Relaxed crystal structures

CaSnO3 (R-3), relaxed in B3LYP:
{"group": "R-3", "cell": {"a": 5.541, "c": 15.449}, "sites": [["Ca", "6c", 0, 0, 0.1376], ["Sn", "6c", 0, 0, 0.3457], ["O", "18f", 0.0194, 0.3876, 0.9246]]}

Ca16PdSn15O48 (R3), relaxed in B3LYP:
{"group": "R3", "cell": {"a": 11.06, "c": 30.9}, "sites": [["Ca", "3a", 0, 0, 0.0688], ["Ca", "3a", 0, 0, 0.4305], ["Ca", "3a", 0, 0, 0.5679], ["Ca", "3a", 0, 0, 0.93], ["Ca", "9b", 0.4985, -0.0013, 0.0679], ["Ca", "9b", 0.5009, -0.0029, 0.4301], ["Ca", "9b", 0.5012, 0.0032, 0.5672], ["Ca", "9b", 0.4995, 0, 0.9304], ["Pd", "3a", 0, 0, 0.1683], ["Sn", "3a", 0, 0, 0.3263], ["Sn", "3a", 0, 0, 0.6719], ["Sn", "3a", 0, 0, 0.8263], ["Sn", "9b", 0.5002, -0.0003, 0.1719], ["Sn", "9b", 0.5006, 0.0003, 0.3262], ["Sn", "9b", 0.4996, -0.0003, 0.6718], ["Sn", "9b", 0.4981, -0.0033, 0.8266], ["O", "9b", 0.8477, 0.8575, 0.1289], ["O", "9b", 0.3413, 0.8608, 0.1283], ["O", "9b", 0.8433, 0.3614, 0.1279], ["O", "9b", 0.3422, 0.362, 0.1277], ["O", "9b", 0.843, 0.8605, 0.628], ["O", "9b", 0.3428, 0.8605, 0.6279], ["O", "9b", 0.843, 0.3601, 0.6281], ["O", "9b", 0.3435, 0.3603, 0.628], ["O", "9b", 0.9907, 0.8065, 0.0369], ["O", "9b", 0.4904, 0.8057, 0.0368], ["O", "9b", 0.9898, 0.3053, 0.0369], ["O", "9b", 0.4905, 0.3073, 0.0367], ["O", "9b", 0.9891, 0.8034, 0.5372], ["O", "9b", 0.4903, 0.8074, 0.5365], ["O", "9b", 0.9908, 0.3055, 0.5372], ["O", "9b", 0.8294, 0.9767, 0.2013]]}

Ca15HfSn16O48 (R3), relaxed in B3LYP:
{"group": "R3", "cell": {"a": 11.134, "c": 30.657}, "sites": [["Hf", "3a", 0, 0, 0.0785], ["Ca", "3a", 0, 0, 0.4323], ["Ca", "3a", 0, 0, 0.5686], ["Ca", "3a", 0, 0, 0.9334], ["Ca", "9b", 0.5004, -0.0005, 0.0685], ["Ca", "9b", 0.497, -0.0021, 0.4325], ["Ca", "9b", 0.4935, -0.0099, 0.5688], ["Ca", "9b", 0.5045, 0.0015, 0.9302], ["Sn", "3a", 0, 0, 0.1886], ["Sn", "3a", 0, 0, 0.3266], ["Sn", "3a", 0, 0, 0.6731], ["Sn", "3a", 0, 0, 0.8283], ["Sn", "9b", 0.4949, -0.0014, 0.1723], ["Sn", "9b", 0.4966, 0, 0.3278], ["Sn", "9b", 0.4979, -0.0021, 0.674], ["Sn", "9b", 0.5066, 0.0018, 0.8248], ["O", "9b", 0.8369, 0.8689, 0.1195], ["O", "9b", 0.3403, 0.8625, 0.1267], ["O", "9b", 0.8408, 0.3581, 0.1293], ["O", "9b", 0.3502, 0.3649, 0.1269], ["O", "9b", 0.8433, 0.8601, 0.6294], ["O", "9b", 0.3434, 0.8615, 0.6292], ["O", "9b", 0.8435, 0.3608, 0.6285], ["O", "9b", 0.3412, 0.3624, 0.6322], ["O", "9b", 0.9913, 0.8272, 0.0396], ["O", "9b", 0.492, 0.8056, 0.0379], ["O", "9b", 0.9895, 0.3084, 0.0374], ["O", "9b", 0.4876, 0.3031, 0.0384], ["O", "9b", 0.9975, 0.8209, 0.5346], ["O", "9b", 0.4929, 0.7996, 0.5392], ["O", "9b", 0.9835, 0.3067, 0.5354], ["O", "9b", 0.7911, 0.9753, 0.2047]]}

Ca16Sn15WO48 (R3), relaxed in B3LYP:
{"group": "R3", "cell": {"a": 11.084, "c": 30.865}, "sites": [["Ca", "3a", 0, 0, 0.0685], ["Ca", "3a", 0, 0, 0.4298], ["Ca", "3a", 0, 0, 0.5679], ["Ca", "3a", 0, 0, 0.93], ["Ca", "9b", 0.5001, 0, 0.0678], ["Ca", "9b", 0.4999, -0.0001, 0.4302], ["Ca", "9b", 0.5014, 0.0026, 0.5674], ["Ca", "9b", 0.4999, 0.0002, 0.9301], ["W", "3a", 0, 0, 0.1708], ["Sn", "3a", 0, 0, 0.3259], ["Sn", "3a", 0, 0, 0.6719], ["Sn", "3a", 0, 0, 0.8261], ["Sn", "9b", 0.5008, 0.0005, 0.1719], ["Sn", "9b", 0.5, 0.0002, 0.3261], ["Sn", "9b", 0.4999, -0.0002, 0.6717], ["Sn", "9b", 0.5004, 0.0017, 0.8261], ["O", "9b", 0.8442, 0.8603, 0.1289], ["O", "9b", 0.344, 0.8604, 0.1279], ["O", "9b", 0.8431, 0.3605, 0.1279], ["O", "9b", 0.343, 0.3605, 0.1278], ["O", "9b", 0.8431, 0.8604, 0.628], ["O", "9b", 0.3431, 0.8607, 0.6279], ["O", "9b", 0.8431, 0.3605, 0.6278], ["O", "9b", 0.343, 0.3603, 0.6279], ["O", "9b", 0.9904, 0.8065, 0.0368], ["O", "9b", 0.4903, 0.8062, 0.0365], ["O", "9b", 0.9905, 0.3061, 0.0368], ["O", "9b", 0.4902, 0.306, 0.0368], ["O", "9b", 0.9904, 0.8059, 0.5369], ["O", "9b", 0.4899, 0.8074, 0.5365], ["O", "9b", 0.9914, 0.3061, 0.5369], ["O", "9b", 0.8262, 0.9719, 0.2024]]}

Ca15Sn16RuO48 (R3), relaxed in B3LYP:
{"group": "R3", "cell": {"a": 11.05, "c": 30.809}, "sites": [["Ru", "3a", 0, 0, 0.0764], ["Ca", "3a", 0, 0, 0.4308], ["Ca", "3a", 0, 0, 0.5689], ["Ca", "3a", 0, 0, 0.9325], ["Ca", "9b", 0.5014, 0.0027, 0.0692], ["Ca", "9b", 0.5055, 0.0115, 0.4297], ["Ca", "9b", 0.499, -0.0023, 0.5691], ["Ca", "9b", 0.4994, -0.0014, 0.9317], ["Sn", "3a", 0, 0, 0.1737], ["Sn", "3a", 0, 0, 0.3274], ["Sn", "3a", 0, 0, 0.6728], ["Sn", "3a", 0, 0, 0.8268], ["Sn", "9b", 0.498, 0.0012, 0.1727], ["Sn", "9b", 0.4986, 0.0013, 0.3272], ["Sn", "9b", 0.4986, -0.003, 0.6737], ["Sn", "9b", 0.5035, 0.0009, 0.8268], ["O", "9b", 0.8464, 0.8685, 0.1273], ["O", "9b", 0.3414, 0.86, 0.1288], ["O", "9b", 0.8426, 0.3556, 0.1291], ["O", "9b", 0.3454, 0.3607, 0.1286], ["O", "9b", 0.8432, 0.8598, 0.6288], ["O", "9b", 0.3438, 0.8632, 0.628], ["O", "9b", 0.8434, 0.362, 0.6291], ["O", "9b", 0.3421, 0.3605, 0.6302], ["O", "9b", 0.9898, 0.8193, 0.0378], ["O", "9b", 0.4919, 0.8076, 0.0382], ["O", "9b", 0.9905, 0.3091, 0.0373], ["O", "9b", 0.4883, 0.3044, 0.0377], ["O", "9b", 0.9924, 0.8068, 0.5376], ["O", "9b", 0.4908, 0.8042, 0.5381], ["O", "9b", 0.9862, 0.3056, 0.5371], ["O", "9b", 0.8235, 0.9745, 0.204]]}

Ca15Sn16OsO48 (R3), relaxed in B3LYP:
{"group": "R3", "cell": {"a": 11.047, "c": 30.848}, "sites": [["Os", "3a", 0, 0, 0.0771], ["Ca", "3a", 0, 0, 0.4308], ["Ca", "3a", 0, 0, 0.5689], ["Ca", "3a", 0, 0, 0.9326], ["Ca", "9b", 0.5017, 0.0033, 0.0693], ["Ca", "9b", 0.5067, 0.0141, 0.4294], ["Ca", "9b", 0.4985, -0.0031, 0.5691], ["Ca", "9b", 0.4995, -0.0015, 0.9318], ["Sn", "3a", 0, 0, 0.1751], ["Sn", "3a", 0, 0, 0.3276], ["Sn", "3a", 0, 0, 0.6727], ["Sn", "3a", 0, 0, 0.8267], ["Sn", "9b", 0.4977, 0.0014, 0.1726], ["Sn", "9b", 0.4984, 0.0012, 0.327], ["Sn", "9b", 0.4984, -0.0029, 0.6736], ["Sn", "9b", 0.504, 0.0011, 0.827], ["O", "9b", 0.8479, 0.8699, 0.128], ["O", "9b", 0.341, 0.86, 0.1287], ["O", "9b", 0.8425, 0.3549, 0.1291], ["O", "9b", 0.3454, 0.3605, 0.1287], ["O", "9b", 0.8433, 0.8599, 0.6288], ["O", "9b", 0.3438, 0.8635, 0.6279], ["O", "9b", 0.8433, 0.362, 0.6292], ["O", "9b", 0.3421, 0.3605, 0.6303], ["O", "9b", 0.9902, 0.8213, 0.0374], ["O", "9b", 0.4921, 0.8079, 0.0383], ["O", "9b", 0.9905, 0.3094, 0.0372], ["O", "9b", 0.488, 0.3042, 0.0376], ["O", "9b", 0.9929, 0.8072, 0.5375], ["O", "9b", 0.4909, 0.8037, 0.538], ["O", "9b", 0.9858, 0.3055, 0.537], ["O", "9b", 0.8228, 0.9744, 0.2047]]}

Ca16HgSn15O48 (R3), relaxed in B3LYP:
{"group": "R3", "cell": {"a": 11.108, "c": 30.917}, "sites": [["Ca", "3a", 0, 0, 0], ["Ca", "3a", 0, 0, 0.1379], ["Ca", "3a", 0, 0, 0.4993], ["Ca", "3a", 0, 0, 0.6378], ["Ca", "9b", 0.0007, 0.4995, 0.1373], ["Ca", "9b", 0.0017, 0.4992, 0.6374], ["Ca", "9b", 0.0019, 0.503, 0.4996], ["Ca", "9b", 0.1667, 0.8324, 0.3335], ["Hg", "3a", 0, 0, 0.2414], ["Sn", "3a", 0, 0, 0.3954], ["Sn", "3a", 0, 0, 0.7416], ["Sn", "3a", 0, 0, 0.8959], ["Sn", "9b", 0.0001, 0.5001, 0.7414], ["Sn", "9b", 0.1664, 0.3339, 0.5747], ["Sn", "9b", 0.1666, 0.8331, 0.7292], ["Sn", "9b", 0.1678, 0.8301, 0.229], ["O", "9b", 0.0095, 0.1936, 0.031], ["O", "9b", 0.0102, 0.1931, 0.5307], ["O", "9b", 0.0097, 0.6942, 0.031], ["O", "9b", 0.0116, 0.6962, 0.5306], ["O", "9b", 0.018, 0.1571, 0.6978], ["O", "9b", 0.0224, 0.1663, 0.1952], ["O", "9b", 0.0273, 0.3508, 0.7728], ["O", "9b", 0.0267, 0.8504, 0.773], ["O", "9b", 0.028, 0.3515, 0.2728], ["O", "9b", 0.0282, 0.8387, 0.2732], ["O", "9b", 0.1492, 0.6763, 0.7729], ["O", "9b", 0.1503, 0.6742, 0.2728], ["O", "9b", 0.1569, 0.1394, 0.4393], ["O", "9b", 0.157, 0.1388, 0.9397], ["O", "9b", 0.1758, 0.0264, 0.8643], ["O", "9b", 0.1764, 0.0269, 0.3641]]}

Ca15ThSn16O48 (R3), relaxed in B3LYP:
{"group": "R3", "cell": {"a": 11.172, "c": 30.913}, "sites": [["Th", "3a", 0, 0, 0.077], ["Ca", "3a", 0, 0, 0.4324], ["Ca", "3a", 0, 0, 0.5686], ["Ca", "3a", 0, 0, 0.9319], ["Ca", "9b", 0.4985, -0.0039, 0.0685], ["Ca", "9b", 0.4922, -0.0144, 0.4327], ["Ca", "9b", 0.4954, -0.0074, 0.5686], ["Ca", "9b", 0.5049, 0.0039, 0.9304], ["Sn", "3a", 0, 0, 0.1898], ["Sn", "3a", 0, 0, 0.3265], ["Sn", "3a", 0, 0, 0.673], ["Sn", "3a", 0, 0, 0.8285], ["Sn", "9b", 0.4979, -0.002, 0.1725], ["Sn", "9b", 0.4986, -0.0012, 0.3274], ["Sn", "9b", 0.4991, 0.0015, 0.6724], ["Sn", "9b", 0.5039, 0.0038, 0.8262], ["O", "9b", 0.8277, 0.8524, 0.1228], ["O", "9b", 0.3436, 0.8615, 0.1276], ["O", "9b", 0.8416, 0.3645, 0.129], ["O", "9b", 0.3462, 0.3632, 0.1278], ["O", "9b", 0.8431, 0.862, 0.6293], ["O", "9b", 0.3425, 0.859, 0.6298], ["O", "9b", 0.8424, 0.3593, 0.6282], ["O", "9b", 0.3424, 0.3621, 0.6305], ["O", "9b", 0.9917, 0.8102, 0.0385], ["O", "9b", 0.4906, 0.8042, 0.0371], ["O", "9b", 0.9891, 0.3066, 0.037], ["O", "9b", 0.4901, 0.3063, 0.0379], ["O", "9b", 0.9957, 0.8198, 0.5353], ["O", "9b", 0.4916, 0.8024, 0.5385], ["O", "9b", 0.9893, 0.3076, 0.5363], ["O", "9b", 0.791, 0.9707, 0.2062]]}

Ca15Sn16TeO48 (P1), relaxed in B3LYP:
{"group": "P1", "cell": {"a": 12.123, "b": 12.268, "c": 12.268, "alpha": 53.51, "beta": 54.23, "gamma": 54.16}, "sites": [["Te", "1a", 0.0498, 0.0577, 0.0948], ["Sn", "1a", 0.167, 0.1762, 0.1845], ["Sn", "1a", 0.6679, 0.169, 0.1767], ["Sn", "1a", 0.178, 0.6733, 0.161], ["Sn", "1a", 0.1799, 0.1714, 0.6631], ["Sn", "1a", 0.6709, 0.6735, 0.1711], ["Sn", "1a", 0.6671, 0.1754, 0.6782], ["Sn", "1a", 0.1695, 0.6724, 0.6731], ["Sn", "1a", 0.6815, 0.6619, 0.6725], ["Sn", "1a", 0.3285, 0.3312, 0.3212], ["Sn", "1a", 0.8229, 0.3337, 0.3384], ["Sn", "1a", 0.3269, 0.8255, 0.3303], ["Sn", "1a", 0.3223, 0.327, 0.8338], ["Sn", "1a", 0.8221, 0.8248, 0.3299], ["Sn", "1a", 0.8363, 0.3194, 0.8237], ["Sn", "1a", 0.3385, 0.8271, 0.8142], ["Sn", "1a", 0.8245, 0.8284, 0.8271], ["Ca", "1a", 0.5677, 0.0668, 0.0686], ["Ca", "1a", 0.0697, 0.5713, 0.0637], ["Ca", "1a", 0.0652, 0.0716, 0.5629], ["Ca", "1a", 0.571, 0.5721, 0.0627], ["Ca", "1a", 0.5551, 0.0644, 0.5853], ["Ca", "1a", 0.0743, 0.5662, 0.565], ["Ca", "1a", 0.5696, 0.5644, 0.5711], ["Ca", "1a", 0.4315, 0.4312, 0.4306], ["Ca", "1a", 0.9325, 0.437, 0.4284], ["Ca", "1a", 0.4319, 0.9289, 0.4297], ["Ca", "1a", 0.4337, 0.4276, 0.9312], ["Ca", "1a", 0.923, 0.9394, 0.4345], ["Ca", "1a", 0.9312, 0.4316, 0.9323], ["Ca", "1a", 0.4154, 0.9355, 0.9416], ["Ca", "1a", 0.9308, 0.9303, 0.9303], ["O", "1a", 0.4685, 0.1493, 0.2665], ["O", "1a", 0.9723, 0.14, 0.3266], ["O", "1a", 0.469, 0.6483, 0.2679], ["O", "1a", 0.4662, 0.1473, 0.778], ["O", "1a", 0.9734, 0.6535, 0.2615], ["O", "1a", 0.979, 0.1406, 0.7686], ["O", "1a", 0.4758, 0.641, 0.7684], ["O", "1a", 0.9673, 0.648, 0.7694], ["O", "1a", 0.1472, 0.2716, 0.4676], ["O", "1a", 0.6412, 0.2734, 0.4784], ["O", "1a", 0.1439, 0.7685, 0.4724], ["O", "1a", 0.1362, 0.2717, 0.9869], ["O", "1a", 0.6477, 0.7605, 0.4736], ["O", "1a", 0.6534, 0.2643, 0.9714], ["O", "1a", 0.1514, 0.7735, 0.9626], ["O", "1a", 0.6431, 0.7691, 0.9723], ["O", "1a", 0.2701, 0.4748, 0.1404], ["O", "1a", 0.7701, 0.4689, 0.1512], ["O", "1a", 0.2599, 0.9753, 0.1549], ["O", "1a", 0.2649, 0.4701, 0.6506], ["O", "1a", 0.7656, 0.9706, 0.1489], ["O", "1a", 0.7734, 0.4679, 0.6466], ["O", "1a", 0.2695, 0.97, 0.6379], ["O", "1a", 0.7619, 0.9769, 0.6495], ["O", "1a", 0.0283, 0.3622, 0.2344], ["O", "1a", 0.533, 0.3549, 0.221], ["O", "1a", 0.0293, 0.8577, 0.2188], ["O", "1a", 0.0343, 0.3475, 0.7285], ["O", "1a", 0.5288, 0.8521, 0.2286], ["O", "1a", 0.5227, 0.3527, 0.7393], ["O", "1a", 0.0266, 0.8537, 0.7285], ["O", "1a", 0.5482, 0.8353, 0.7278], ["O", "1a", 0.3502, 0.2319, 0.0331], ["O", "1a", 0.8648, 0.2104, 0.0325], ["O", "1a", 0.356, 0.7343, 0.0214], ["O", "1a", 0.3567, 0.2411, 0.5144], ["O", "1a", 0.8529, 0.7315, 0.0261], ["O", "1a", 0.8389, 0.248, 0.5424], ["O", "1a", 0.3544, 0.7256, 0.5289], ["O", "1a", 0.8621, 0.7245, 0.5208], ["O", "1a", 0.2424, 0.0237, 0.354], ["O", "1a", 0.7252, 0.0229, 0.359], ["O", "1a", 0.232, 0.5334, 0.3442], ["O", "1a", 0.2887, 0.0274, 0.8], ["O", "1a", 0.7281, 0.5348, 0.3526], ["O", "1a", 0.7306, 0.0262, 0.856], ["O", "1a", 0.2282, 0.528, 0.854], ["O", "1a", 0.7408, 0.5137, 0.8565]]}

Ca15PtSn16O48 (P1), relaxed in B3LYP:
{"group": "P1", "cell": {"a": 12.02, "b": 12.172, "c": 12.219, "alpha": 53.71, "beta": 54.51, "gamma": 54.53}, "sites": [["Pt", "1a", 0.0705, 0.067, 0.09], ["Sn", "1a", 0.1616, 0.1765, 0.1872], ["Sn", "1a", 0.6774, 0.1709, 0.1734], ["Sn", "1a", 0.1766, 0.6819, 0.1636], ["Sn", "1a", 0.1809, 0.1716, 0.6641], ["Sn", "1a", 0.6691, 0.6778, 0.1708], ["Sn", "1a", 0.6705, 0.1747, 0.6779], ["Sn", "1a", 0.1697, 0.6694, 0.6778], ["Sn", "1a", 0.6813, 0.6657, 0.6715], ["Sn", "1a", 0.3313, 0.332, 0.3199], ["Sn", "1a", 0.8195, 0.3376, 0.3374], ["Sn", "1a", 0.3232, 0.824, 0.3333], ["Sn", "1a", 0.3248, 0.3217, 0.834], ["Sn", "1a", 0.8261, 0.8305, 0.3267], ["Sn", "1a", 0.8398, 0.3197, 0.8241], ["Sn", "1a", 0.3365, 0.8271, 0.8159], ["Sn", "1a", 0.8262, 0.828, 0.8276], ["Ca", "1a", 0.5697, 0.07, 0.0673], ["Ca", "1a", 0.0701, 0.5749, 0.0654], ["Ca", "1a", 0.0662, 0.0703, 0.5679], ["Ca", "1a", 0.573, 0.5729, 0.0619], ["Ca", "1a", 0.5646, 0.0661, 0.5788], ["Ca", "1a", 0.0723, 0.5668, 0.5678], ["Ca", "1a", 0.5709, 0.5645, 0.5726], ["Ca", "1a", 0.4297, 0.4327, 0.4312], ["Ca", "1a", 0.9343, 0.4382, 0.4292], ["Ca", "1a", 0.4345, 0.9314, 0.427], ["Ca", "1a", 0.4332, 0.4286, 0.9342], ["Ca", "1a", 0.9296, 0.9379, 0.4265], ["Ca", "1a", 0.9307, 0.4228, 0.9385], ["Ca", "1a", 0.4115, 0.9358, 0.9426], ["Ca", "1a", 0.9313, 0.9328, 0.934], ["O", "1a", 0.472, 0.1519, 0.2625], ["O", "1a", 0.9634, 0.1474, 0.3144], ["O", "1a", 0.4669, 0.6505, 0.2678], ["O", "1a", 0.4687, 0.144, 0.7777], ["O", "1a", 0.9753, 0.6565, 0.2634], ["O", "1a", 0.9788, 0.1429, 0.7649], ["O", "1a", 0.4759, 0.6414, 0.7682], ["O", "1a", 0.9677, 0.6441, 0.7751], ["O", "1a", 0.1496, 0.2712, 0.4667], ["O", "1a", 0.6385, 0.2759, 0.4807], ["O", "1a", 0.1427, 0.765, 0.4773], ["O", "1a", 0.1347, 0.2507, 0.9921], ["O", "1a", 0.6498, 0.7635, 0.4718], ["O", "1a", 0.6561, 0.267, 0.9712], ["O", "1a", 0.1513, 0.7718, 0.9646], ["O", "1a", 0.6414, 0.7731, 0.9722], ["O", "1a", 0.2701, 0.4783, 0.1415], ["O", "1a", 0.7672, 0.4734, 0.1508], ["O", "1a", 0.2443, 0.974, 0.1583], ["O", "1a", 0.2652, 0.4667, 0.6539], ["O", "1a", 0.7637, 0.9725, 0.1496], ["O", "1a", 0.775, 0.4695, 0.6464], ["O", "1a", 0.2727, 0.9707, 0.6364], ["O", "1a", 0.7683, 0.977, 0.6465], ["O", "1a", 0.0279, 0.3634, 0.2325], ["O", "1a", 0.5366, 0.3553, 0.2226], ["O", "1a", 0.0304, 0.8728, 0.2128], ["O", "1a", 0.0368, 0.3493, 0.7262], ["O", "1a", 0.5223, 0.8583, 0.227], ["O", "1a", 0.524, 0.3504, 0.7425], ["O", "1a", 0.0299, 0.8509, 0.7321], ["O", "1a", 0.5441, 0.8416, 0.7265], ["O", "1a", 0.3469, 0.2279, 0.0342], ["O", "1a", 0.878, 0.2058, 0.033], ["O", "1a", 0.3602, 0.7327, 0.0205], ["O", "1a", 0.3598, 0.2378, 0.5166], ["O", "1a", 0.8519, 0.7347, 0.0282], ["O", "1a", 0.8431, 0.248, 0.5383], ["O", "1a", 0.3548, 0.7244, 0.5306], ["O", "1a", 0.8625, 0.7291, 0.521], ["O", "1a", 0.2362, 0.0224, 0.3559], ["O", "1a", 0.7265, 0.0261, 0.3595], ["O", "1a", 0.2333, 0.5345, 0.3465], ["O", "1a", 0.2675, 0.0257, 0.8197], ["O", "1a", 0.7271, 0.5384, 0.3525], ["O", "1a", 0.7334, 0.0275, 0.8554], ["O", "1a", 0.2264, 0.5206, 0.8606], ["O", "1a", 0.7419, 0.5167, 0.8554]]}

Ca15Sn17O48 (R3), relaxed in B3LYP:
{"group": "R3", "cell": {"a": 11.091, "c": 31.074}, "sites": [["Sn", "3a", 0, 0, 0.0635], ["Ca", "3a", 0, 0, 0.4293], ["Ca", "3a", 0, 0, 0.567], ["Ca", "3a", 0, 0, 0.9286], ["Ca", "9b", 0.5001, -0.0001, 0.067], ["Ca", "9b", 0.4999, 0.0002, 0.4295], ["Ca", "9b", 0.4995, 0.0003, 0.5665], ["Ca", "9b", 0.5006, 0, 0.9292], ["Sn", "3a", 0, 0, 0.1719], ["Sn", "3a", 0, 0, 0.3253], ["Sn", "3a", 0, 0, 0.6709], ["Sn", "3a", 0, 0, 0.8251], ["Sn", "9b", 0.5008, 0, 0.1708], ["Sn", "9b", 0.4992, -0.0016, 0.3248], ["Sn", "9b", 0.5001, 0.0019, 0.6701], ["Sn", "9b", 0.4998, 0.001, 0.8263], ["O", "9b", 0.8414, 0.8545, 0.1301], ["O", "9b", 0.3434, 0.8603, 0.1274], ["O", "9b", 0.8432, 0.3611, 0.127], ["O", "9b", 0.3416, 0.3597, 0.1274], ["O", "9b", 0.8438, 0.8606, 0.627], ["O", "9b", 0.3425, 0.8598, 0.6272], ["O", "9b", 0.8424, 0.3598, 0.627], ["O", "9b", 0.3432, 0.361, 0.6266], ["O", "9b", 0.991, 0.802, 0.0352], ["O", "9b", 0.49, 0.8061, 0.0354], ["O", "9b", 0.9902, 0.3061, 0.0353], ["O", "9b", 0.4906, 0.3066, 0.0355], ["O", "9b", 0.9905, 0.8065, 0.5359], ["O", "9b", 0.4898, 0.8067, 0.5354], ["O", "9b", 0.9926, 0.3054, 0.5365], ["O", "9b", 0.8229, 0.9718, 0.2036]]}
